Relaxed structures from a DFT study of interstitial Ni inside the layer in free-standing monolayer 2H-MoSe2

They can include metastable forms and reference structures, such as a clean host or a free molecule. Learned potentials proposed many of the starting structures, and made any amorphous part.

A slab (Mo36NiSe72, charge +2), relaxed in rev-vdW-DF2:
109
Lattice="19.8217 0 0 -9.9108 17.1661 0 0 0 19" pbc="T T F"
Se 0.101 1.964 7.737
Se 16.421 1.963 7.737
Se -1.65 4.958 7.733
Se -8.092 16.116 7.732
Se 4.791 16.116 7.733
Se 8.26 16.098 7.737
Se 3.356 1.907 7.851
Se 6.629 1.91 7.873
Se 9.892 1.91 7.873
Se 13.166 1.906 7.851
Se 1.678 4.811 7.852
Se 4.972 4.777 7.877
Se 8.261 4.774 7.882
Se 11.549 4.776 7.877
Se 14.843 4.811 7.851
Se 3.318 7.644 7.873
Se 6.614 7.625 7.882
Se 9.907 7.625 7.881
Se 13.203 7.644 7.873
Se -3.319 7.68 7.871
Se 0.019 7.68 7.871
Se -4.949 10.492 7.874
Se -1.65 10.505 7.874
Se 1.648 10.493 7.875
Se 4.95 10.471 7.873
Se 8.26 10.472 7.877
Se 11.571 10.47 7.873
Se -6.57 13.31 7.87
Se -3.289 13.343 7.874
Se -0.012 13.343 7.874
Se 3.269 13.31 7.871
Se 6.584 13.308 7.852
Se 9.938 13.307 7.851
Se -4.901 16.201 7.87
Se -1.65 16.206 7.874
Se 1.6 16.2 7.87
Ni 18.172 0.953 8.903
Mo -1.65 3.2 9.449
Mo -9.614 16.995 9.449
Mo 6.314 16.995 9.448
Mo 1.694 2.883 9.499
Mo 4.976 2.859 9.545
Mo 11.545 2.858 9.544
Mo 14.827 2.884 9.499
Mo -3.293 5.748 9.519
Mo -0.008 5.748 9.52
Mo 3.313 5.738 9.545
Mo 13.208 5.738 9.545
Mo -1.65 8.606 9.548
Mo 6.598 11.428 9.545
Mo 9.923 11.428 9.545
Mo -8.23 14.299 9.519
Mo -4.933 14.292 9.548
Mo 1.632 14.292 9.548
Mo 4.928 14.299 9.519
Mo 8.262 14.258 9.499
Mo -6.587 17.144 9.519
Mo 3.286 17.144 9.519
Mo 6.63 0.006 9.553
Mo 9.892 0.006 9.553
Mo 8.261 2.869 9.558
Mo 6.613 5.724 9.559
Mo 9.908 5.724 9.559
Mo 1.669 8.597 9.553
Mo 4.964 8.578 9.559
Mo 8.261 8.577 9.559
Mo 11.556 8.578 9.558
Mo 14.852 8.597 9.553
Mo -3.3 11.444 9.557
Mo -0.001 11.445 9.557
Mo 3.3 11.422 9.553
Mo 13.221 11.422 9.553
Mo -1.65 14.302 9.557
Se -0.022 1.893 11.032
Se 16.543 1.893 11.032
Se 8.261 16.239 11.032
Se 3.307 1.904 11.194
Se 6.615 1.91 11.234
Se 9.906 1.91 11.234
Se 13.214 1.904 11.193
Se 1.652 4.77 11.194
Se 4.958 4.768 11.224
Se 8.261 4.772 11.238
Se 11.564 4.767 11.224
Se 14.869 4.77 11.194
Se -3.311 7.647 11.213
Se 0.01 7.648 11.213
Se 3.311 7.632 11.234
Se 6.613 7.626 11.238
Se 9.908 7.626 11.238
Se 13.21 7.632 11.234
Se -4.952 10.491 11.236
Se -1.651 10.496 11.236
Se 1.651 10.491 11.236
Se 4.957 10.483 11.234
Se 8.26 10.489 11.224
Se 11.564 10.482 11.234
Se -6.594 13.333 11.213
Se -3.297 13.347 11.235
Se -0.004 13.348 11.236
Se 3.293 13.333 11.213
Se 9.916 13.35 11.194
Se 6.606 13.351 11.193
Se -4.933 16.21 11.213
Se -1.65 16.209 11.236
Se 1.632 16.21 11.213
Se -1.65 4.871 11.268
Se -8.168 16.16 11.267
Se 4.868 16.16 11.267

A slab (Mo36NiSe72, charge +1, net moment 1 μB), relaxed in rev-vdW-DF2:
109
Lattice="19.8217 0 0 -9.9108 17.1661 0 0 0 19" pbc="T T F"
Se 0.189 2.017 7.687
Se 16.329 2.017 7.687
Se 8.259 15.994 7.688
Se -1.652 4.951 7.792
Se -8.101 16.121 7.792
Se 4.797 16.121 7.792
Se 3.374 1.904 7.898
Se 6.628 1.909 7.947
Se 9.89 1.909 7.947
Se 13.144 1.904 7.898
Se 1.684 4.831 7.898
Se 4.975 4.78 7.948
Se 11.543 4.78 7.948
Se 14.834 4.831 7.898
Se 3.315 7.647 7.947
Se 13.203 7.647 7.947
Se -3.319 7.689 7.927
Se 0.015 7.689 7.927
Se -4.947 10.495 7.948
Se -1.652 10.507 7.947
Se 1.644 10.495 7.948
Se 4.946 10.472 7.947
Se 8.259 10.468 7.948
Se 11.572 10.472 7.947
Se -6.563 13.308 7.927
Se -3.29 13.343 7.947
Se -0.014 13.343 7.947
Se 3.259 13.308 7.927
Se 6.569 13.292 7.898
Se 9.949 13.292 7.898
Se -4.896 16.196 7.927
Se -1.652 16.203 7.948
Se 1.592 16.196 7.927
Se 8.259 4.771 7.963
Se 6.609 7.628 7.963
Se 9.909 7.628 7.963
Ni 18.17 0.954 8.5
Mo -1.652 3.087 9.412
Mo -9.716 17.053 9.412
Mo 6.412 17.054 9.412
Mo 1.706 2.893 9.527
Mo 14.812 2.892 9.527
Mo 8.259 14.242 9.527
Mo 6.624 0.001 9.623
Mo 9.894 0.001 9.623
Mo 4.971 2.859 9.609
Mo 8.259 2.86 9.634
Mo 11.547 2.859 9.609
Mo 3.31 5.737 9.609
Mo 6.612 5.725 9.636
Mo 9.906 5.725 9.636
Mo 13.208 5.737 9.609
Mo -3.295 5.76 9.564
Mo -0.009 5.76 9.564
Mo -4.965 8.597 9.623
Mo -1.652 8.6 9.612
Mo 1.661 8.597 9.623
Mo 4.955 8.584 9.634
Mo 8.259 8.578 9.636
Mo 11.563 8.583 9.634
Mo -6.6 11.429 9.623
Mo -3.299 11.447 9.629
Mo -0.004 11.447 9.629
Mo 3.296 11.429 9.623
Mo 6.598 11.432 9.61
Mo 9.921 11.432 9.61
Mo -8.222 14.294 9.564
Mo -4.941 14.297 9.612
Mo -1.652 14.3 9.629
Mo 1.637 14.297 9.612
Mo 4.918 14.294 9.564
Mo -6.579 17.14 9.564
Mo 3.275 17.14 9.564
Se -0.03 1.89 11.044
Se 16.548 1.89 11.044
Se 8.259 16.247 11.044
Se 3.282 1.899 11.24
Se 13.236 1.899 11.24
Se 1.633 4.754 11.24
Se 14.885 4.754 11.24
Se 6.611 13.375 11.24
Se 9.908 13.375 11.24
Se 6.602 1.907 11.302
Se 9.916 1.907 11.303
Se -1.652 4.799 11.253
Se 4.947 4.764 11.293
Se 8.259 4.767 11.313
Se 11.571 4.764 11.293
Se -3.306 7.63 11.277
Se 0.002 7.63 11.277
Se 3.3 7.625 11.303
Se 6.606 7.63 11.313
Se 9.913 7.63 11.313
Se 13.218 7.625 11.303
Se -4.952 10.492 11.306
Se -1.652 10.489 11.304
Se 1.648 10.492 11.306
Se 4.957 10.495 11.303
Se 8.259 10.5 11.293
Se 11.561 10.495 11.303
Se -6.607 13.349 11.277
Se 3.304 13.349 11.277
Se -3.305 13.352 11.304
Se 0.002 13.352 11.304
Se -8.233 16.198 11.253
Se -4.954 16.214 11.277
Se -1.652 16.209 11.306
Se 1.65 16.214 11.277
Se 4.929 16.198 11.253

A slab (Mo36NiSe72), relaxed in rev-vdW-DF2:
109
Lattice="19.8217 0 0 -9.9108 17.1661 0 0 0 19" pbc="T T F"
Se 0.187 2.016 7.689
Se 16.331 2.015 7.69
Se 8.259 15.992 7.689
Se -1.652 4.948 7.797
Se -8.102 16.12 7.797
Se 4.798 16.12 7.797
Se 3.375 1.904 7.9
Se 6.63 1.906 7.949
Se 9.888 1.906 7.949
Se 13.143 1.904 7.9
Se 1.686 4.829 7.9
Se 14.832 4.829 7.9
Se 3.316 7.647 7.949
Se 13.202 7.647 7.949
Se -3.317 7.686 7.929
Se 0.014 7.686 7.929
Se -1.652 10.506 7.949
Se 4.945 10.468 7.949
Se 11.573 10.468 7.949
Se -6.564 13.308 7.929
Se -3.289 13.341 7.949
Se -0.015 13.341 7.949
Se 3.26 13.308 7.929
Se 6.57 13.288 7.9
Se 9.948 13.288 7.9
Se -4.898 16.193 7.929
Se 1.595 16.193 7.929
Se 4.974 4.777 7.95
Se 8.259 4.77 7.964
Se 11.544 4.777 7.95
Se 6.611 7.625 7.964
Se 9.907 7.625 7.965
Se -4.949 10.492 7.951
Se 1.645 10.492 7.951
Se 8.259 10.467 7.95
Se -1.652 16.203 7.951
Ni 18.17 0.95 8.501
Mo -1.652 3.083 9.415
Mo -9.717 17.052 9.415
Mo 6.413 17.052 9.415
Mo 1.704 2.888 9.528
Mo 14.814 2.889 9.528
Mo 8.259 14.243 9.528
Mo 6.622 -0.001 9.623
Mo 9.896 -0.002 9.623
Mo 4.974 2.856 9.61
Mo 8.259 2.861 9.634
Mo 11.545 2.856 9.61
Mo 3.31 5.737 9.61
Mo 6.61 5.722 9.636
Mo 9.908 5.722 9.636
Mo 13.208 5.737 9.61
Mo -3.297 5.756 9.565
Mo -0.006 5.756 9.565
Mo -4.963 8.593 9.623
Mo -1.652 8.6 9.613
Mo 1.66 8.593 9.623
Mo 4.957 8.58 9.635
Mo 8.259 8.578 9.636
Mo 11.561 8.58 9.635
Mo -6.601 11.429 9.623
Mo -3.301 11.444 9.63
Mo -0.003 11.444 9.63
Mo 3.297 11.429 9.623
Mo 6.596 11.428 9.61
Mo 9.922 11.428 9.61
Mo -8.225 14.291 9.565
Mo -4.939 14.293 9.613
Mo -1.652 14.3 9.63
Mo 1.635 14.294 9.613
Mo 4.921 14.29 9.565
Mo -6.58 17.141 9.565
Mo 3.276 17.141 9.565
Se -0.03 1.888 11.046
Se 16.548 1.888 11.046
Se 8.259 16.245 11.046
Se 3.283 1.899 11.239
Se 13.235 1.899 11.239
Se 1.636 4.751 11.238
Se 14.882 4.752 11.238
Se 6.612 13.37 11.239
Se 9.906 13.37 11.239
Se 6.604 1.904 11.301
Se 9.914 1.904 11.301
Se -1.652 4.797 11.252
Se 4.946 4.761 11.291
Se 8.259 4.766 11.311
Se 11.572 4.761 11.291
Se -3.304 7.627 11.276
Se 0.001 7.627 11.276
Se 3.301 7.625 11.301
Se 6.607 7.627 11.311
Se 9.911 7.627 11.311
Se 13.217 7.625 11.301
Se -4.954 10.489 11.304
Se -1.652 10.488 11.303
Se 1.65 10.489 11.304
Se 4.956 10.492 11.301
Se 8.259 10.499 11.292
Se 11.562 10.492 11.301
Se -6.608 13.349 11.276
Se -3.304 13.35 11.303
Se 0.001 13.35 11.303
Se 3.304 13.349 11.276
Se -8.232 16.195 11.252
Se -4.956 16.211 11.275
Se -1.652 16.208 11.304
Se 1.652 16.211 11.275
Se 4.928 16.195 11.252

A slab (Mo36NiSe72, charge -1, net moment 1 μB), relaxed in rev-vdW-DF2:
109
Lattice="19.8217 0 0 -9.9108 17.1661 0 0 0 19" pbc="T T F"
Se 0.178 2.01 7.703
Se 16.335 1.987 7.698
Se 8.238 16.011 7.695
Se -1.648 4.954 7.78
Se -8.094 16.121 7.78
Se 4.79 16.117 7.79
Se 3.369 1.905 7.904
Se 6.629 1.907 7.947
Se 9.891 1.906 7.948
Se 13.151 1.901 7.902
Se 1.683 4.824 7.904
Se 4.973 4.777 7.95
Se 11.551 4.776 7.944
Se 14.844 4.823 7.898
Se 3.315 7.646 7.947
Se 13.21 7.647 7.943
Se -3.312 7.69 7.921
Se 0.015 7.687 7.925
Se -4.943 10.496 7.941
Se -1.649 10.509 7.942
Se 1.645 10.493 7.947
Se 4.946 10.472 7.947
Se 8.261 10.475 7.943
Se 11.577 10.475 7.943
Se -6.558 13.312 7.921
Se -3.285 13.343 7.943
Se -0.015 13.342 7.946
Se 3.258 13.309 7.93
Se 6.57 13.298 7.901
Se 9.949 13.302 7.897
Se -4.897 16.195 7.926
Se -1.652 16.204 7.948
Se 1.593 16.193 7.931
Se 8.261 4.771 7.962
Se 6.611 7.628 7.961
Se 9.91 7.628 7.96
Ni 18.173 0.953 8.516
Mo -1.667 3.114 9.426
Mo -9.699 17.024 9.425
Mo 6.389 17.038 9.425
Mo 1.701 2.887 9.533
Mo 14.821 2.886 9.53
Mo 8.26 14.251 9.528
Mo 6.624 -0.002 9.62
Mo 4.974 2.857 9.61
Mo 8.26 2.862 9.632
Mo 11.547 2.86 9.607
Mo 3.31 5.738 9.609
Mo 6.611 5.723 9.633
Mo 9.914 5.721 9.63
Mo 13.214 5.737 9.602
Mo -3.282 5.765 9.559
Mo -0.01 5.759 9.562
Mo -4.956 8.602 9.615
Mo -1.65 8.606 9.607
Mo 1.659 8.596 9.619
Mo 4.957 8.581 9.631
Mo 8.261 8.584 9.629
Mo 11.567 8.584 9.625
Mo -6.59 11.432 9.614
Mo -3.298 11.446 9.623
Mo -0.002 11.444 9.626
Mo 3.293 11.428 9.621
Mo 6.599 11.43 9.605
Mo 9.924 11.434 9.601
Mo -8.209 14.301 9.559
Mo -4.933 14.293 9.607
Mo -1.652 14.301 9.626
Mo 1.631 14.292 9.613
Mo 4.912 14.295 9.567
Mo -6.579 17.137 9.562
Mo 3.274 17.133 9.568
Mo -0.018 17.164 9.622
Se -0.049 1.877 11.035
Se 16.549 1.883 11.051
Se 8.256 16.248 11.05
Se 3.282 1.897 11.238
Se 13.238 1.899 11.236
Se 1.632 4.753 11.237
Se 14.891 4.757 11.233
Se 6.612 13.374 11.234
Se 9.914 13.376 11.231
Se 6.605 1.904 11.299
Se 9.917 1.906 11.297
Se -1.649 4.811 11.262
Se 4.947 4.763 11.289
Se 8.263 4.769 11.305
Se 11.58 4.763 11.285
Se -3.302 7.633 11.269
Se 0 7.631 11.27
Se 3.301 7.628 11.298
Se 6.61 7.631 11.305
Se 9.915 7.631 11.301
Se 13.224 7.628 11.29
Se -4.949 10.493 11.297
Se -1.651 10.491 11.298
Se 1.648 10.489 11.301
Se 4.958 10.495 11.295
Se 8.264 10.507 11.284
Se 11.566 10.497 11.289
Se -6.602 13.349 11.269
Se -3.302 13.349 11.298
Se -0.002 13.349 11.3
Se 3.3 13.346 11.275
Se -8.22 16.191 11.261
Se -4.953 16.21 11.271
Se -1.653 16.208 11.302
Se 1.647 16.21 11.275
Se 4.916 16.188 11.265

A slab (Mo36NiSe72, charge -2, net moment 2 μB), relaxed in rev-vdW-DF2:
109
Lattice="19.8217 0 0 -9.9108 17.1661 0 0 0 19" pbc="T T F"
Se 0.164 2.004 7.705
Se 16.354 2.002 7.706
Se 8.258 16.023 7.705
Se -1.652 4.96 7.77
Se -8.093 16.116 7.769
Se 4.789 16.117 7.77
Se 3.359 1.899 7.9
Se 6.625 1.904 7.942
Se 9.894 1.904 7.942
Se 13.159 1.9 7.9
Se 1.673 4.821 7.9
Se 4.964 4.773 7.94
Se 11.554 4.774 7.941
Se 14.845 4.82 7.9
Se 3.309 7.646 7.941
Se 13.209 7.646 7.942
Se -3.314 7.689 7.922
Se 0.011 7.689 7.922
Se -4.945 10.496 7.937
Se -1.652 10.51 7.937
Se 1.642 10.496 7.937
Se 4.944 10.477 7.941
Se 8.259 10.48 7.94
Se 11.574 10.477 7.942
Se -6.56 13.312 7.922
Se -3.287 13.341 7.937
Se -0.017 13.342 7.937
Se 3.257 13.312 7.921
Se 6.573 13.307 7.9
Se 9.945 13.307 7.9
Se -4.898 16.192 7.921
Se -1.652 16.201 7.937
Se 1.594 16.192 7.922
Se 8.259 4.77 7.957
Se 6.609 7.629 7.956
Se 9.91 7.628 7.957
Ni 18.171 0.953 8.524
Mo -1.652 3.139 9.434
Mo -9.67 17.027 9.434
Mo 6.367 17.027 9.433
Mo 1.693 2.885 9.532
Mo 14.825 2.885 9.532
Mo 8.259 14.257 9.531
Mo 4.969 2.857 9.601
Mo 8.259 2.859 9.623
Mo 11.549 2.857 9.601
Mo 3.307 5.736 9.601
Mo 6.603 5.72 9.624
Mo 9.915 5.72 9.624
Mo 13.211 5.736 9.601
Mo -3.279 5.767 9.56
Mo -0.024 5.766 9.56
Mo -4.959 8.605 9.613
Mo -1.652 8.612 9.603
Mo 1.655 8.605 9.612
Mo 4.953 8.584 9.623
Mo 8.259 8.587 9.624
Mo 11.565 8.584 9.623
Mo -6.59 11.43 9.613
Mo -3.3 11.446 9.618
Mo -0.003 11.446 9.618
Mo 3.286 11.43 9.612
Mo 6.597 11.434 9.6
Mo 9.921 11.434 9.601
Mo -8.209 14.304 9.56
Mo -4.93 14.291 9.603
Mo -1.652 14.301 9.618
Mo 1.627 14.291 9.603
Mo 4.905 14.303 9.56
Mo -6.581 17.122 9.56
Mo 3.277 17.123 9.56
Mo -3.283 17.158 9.612
Mo -0.021 17.158 9.613
Se -0.044 1.882 11.043
Se 16.563 1.881 11.044
Se 8.259 16.264 11.043
Se 3.281 1.892 11.231
Se 13.237 1.893 11.232
Se 1.628 4.756 11.231
Se 14.89 4.756 11.232
Se 6.606 13.379 11.231
Se 9.912 13.378 11.231
Se 6.602 1.902 11.287
Se 9.916 1.902 11.287
Se -1.652 4.825 11.272
Se 4.939 4.759 11.28
Se 8.259 4.767 11.295
Se 11.578 4.759 11.281
Se -3.303 7.638 11.265
Se -0.001 7.638 11.265
Se 3.296 7.628 11.287
Se 6.606 7.63 11.295
Se 9.912 7.63 11.295
Se 13.222 7.628 11.287
Se -4.949 10.494 11.295
Se -1.652 10.495 11.292
Se 1.646 10.494 11.295
Se 4.953 10.498 11.287
Se 8.259 10.509 11.28
Se 11.565 10.498 11.287
Se -6.6 13.348 11.265
Se -3.3 13.349 11.292
Se -0.004 13.349 11.292
Se 3.296 13.348 11.265
Se -8.21 16.184 11.272
Se -4.949 16.208 11.265
Se -1.652 16.205 11.295
Se 1.645 16.208 11.265
Se 4.907 16.184 11.272
